Relaxed crystal structures

Ca2CrMoO6 (P21/c), relaxed in r2SCAN+U:
{"group": "P2_1/c", "cell": {"a": 5.396, "b": 5.544, "c": 9.267, "beta": 125.45}, "sites": [["Ca", "4e", 0.2342, 0.0482, 0.7493], ["Cr", "2a", 0, 0, 0], ["Mo", "2d", 0.5, 0, 0.5], ["O", "4e", 0.16, 0.2083, 0.4564], ["O", "4e", 0.2483, 0.7068, 0.4555], ["O", "4e", 0.3371, 0.0205, 0.2547]]}

Sr2VMoO6 (P21/c), relaxed in r2SCAN+U:
{"group": "P2_1/c", "cell": {"a": 5.559, "b": 5.541, "c": 9.642, "beta": 125.05}, "sites": [["Sr", "4e", 0.2492, 0.0057, 0.7496], ["V", "2a", 0, 0, 0], ["Mo", "2d", 0.5, 0, 0.5], ["O", "4e", 0.2188, 0.2372, 0.4829], ["O", "4e", 0.2325, 0.7247, 0.4838], ["O", "4e", 0.2824, 0.0014, 0.249]]}

Pb2VMoO6 (P21/c), relaxed in r2SCAN+U:
{"group": "P2_1/c", "cell": {"a": 5.605, "b": 5.566, "c": 9.732, "beta": 125.04}, "sites": [["Pb", "4e", 0.2487, 0.0052, 0.7467], ["V", "2a", 0, 0, 0], ["Mo", "2d", 0.5, 0, 0.5], ["O", "4e", 0.213, 0.2317, 0.4818], ["O", "4e", 0.232, 0.7215, 0.4828], ["O", "4e", 0.287, 0.0021, 0.2494]]}

Cr2MoO5(OH) (Pmn21), relaxed in r2SCAN+U:
{"group": "Pmn2_1", "cell": {"a": 9.081, "b": 4.502, "c": 4.74}, "sites": [["Mo", "2a", 0, 0.2178, 0.988], ["Cr", "4b", 0.3269, 0.251, 0.0179], ["O", "2a", 0, 0.5111, 0.3531], ["O", "2a", 0, -0.0401, 0.6848], ["O", "4b", 0.3369, 0.5415, 0.3376], ["O", "4b", 0.3357, 0.9653, 0.6948], ["H", "2a", 0, 0.3413, 0.4809]]}

Ba2ZrMoO6 (P42/mmc), relaxed in r2SCAN+U:
{"group": "P4_2/mmc", "cell": {"a": 8.27, "c": 8.325}, "sites": [["Ba", "8n", 0.2479, 0.2479, 0.25], ["Mo", "2a", 0, 0, 0], ["Mo", "2d", 0, 0.5, 0.5], ["Zr", "2b", 0.5, 0.5, 0], ["Zr", "2c", 0, 0.5, 0], ["O", "2e", 0, 0, 0.25], ["O", "2f", 0.5, 0.5, 0.25], ["O", "4i", 0, 0.5, 0.2509], ["O", "4j", 0.2495, 0, 0], ["O", "4k", 0.2434, 0.5, 0.5], ["O", "4l", 0.2486, 0, 0.5], ["O", "4m", 0.2516, 0.5, 0]]}

Ba2TaMoO6 (P42/mmc), relaxed in r2SCAN:
{"group": "P4_2/mmc", "cell": {"a": 8.187, "c": 8.183}, "sites": [["Ba", "8n", 0.2413, 0.2413, 0.25], ["Mo", "2a", 0, 0, 0], ["Mo", "2d", 0, 0.5, 0.5], ["Ta", "2b", 0.5, 0.5, 0], ["Ta", "2c", 0, 0.5, 0], ["O", "2e", 0, 0, 0.25], ["O", "2f", 0.5, 0.5, 0.25], ["O", "4i", 0, 0.5, 0.242], ["O", "4j", 0.2509, 0, 0], ["O", "4k", 0.2596, 0.5, 0.5], ["O", "4l", 0.2586, 0, 0.5], ["O", "4m", 0.2516, 0.5, 0]]}

Ba2NbMoO6 (P42/mmc), relaxed in r2SCAN+U:
{"group": "P4_2/mmc", "cell": {"a": 8.23, "c": 8.233}, "sites": [["Ba", "8n", 0.2399, 0.2399, 0.25], ["Mo", "2a", 0, 0, 0], ["Mo", "2d", 0, 0.5, 0.5], ["Nb", "2b", 0.5, 0.5, 0], ["Nb", "2c", 0, 0.5, 0], ["O", "2e", 0, 0, 0.25], ["O", "2f", 0.5, 0.5, 0.25], ["O", "4i", 0, 0.5, 0.2395], ["O", "4j", 0.2511, 0, 0], ["O", "4k", 0.2622, 0.5, 0.5], ["O", "4l", 0.2611, 0, 0.5], ["O", "4m", 0.2528, 0.5, 0]]}
